Relaxed crystal structures

MnCoSi (Pnma), relaxed in r2SCAN:
{"group": "Pnma", "cell": {"a": 5.763, "b": 3.705, "c": 6.744}, "sites": [["Mn", "4c", 0.0165, 0.25, 0.1872], ["Co", "4c", 0.1615, 0.25, 0.558], ["Si", "4c", 0.7757, 0.25, 0.6217]]}
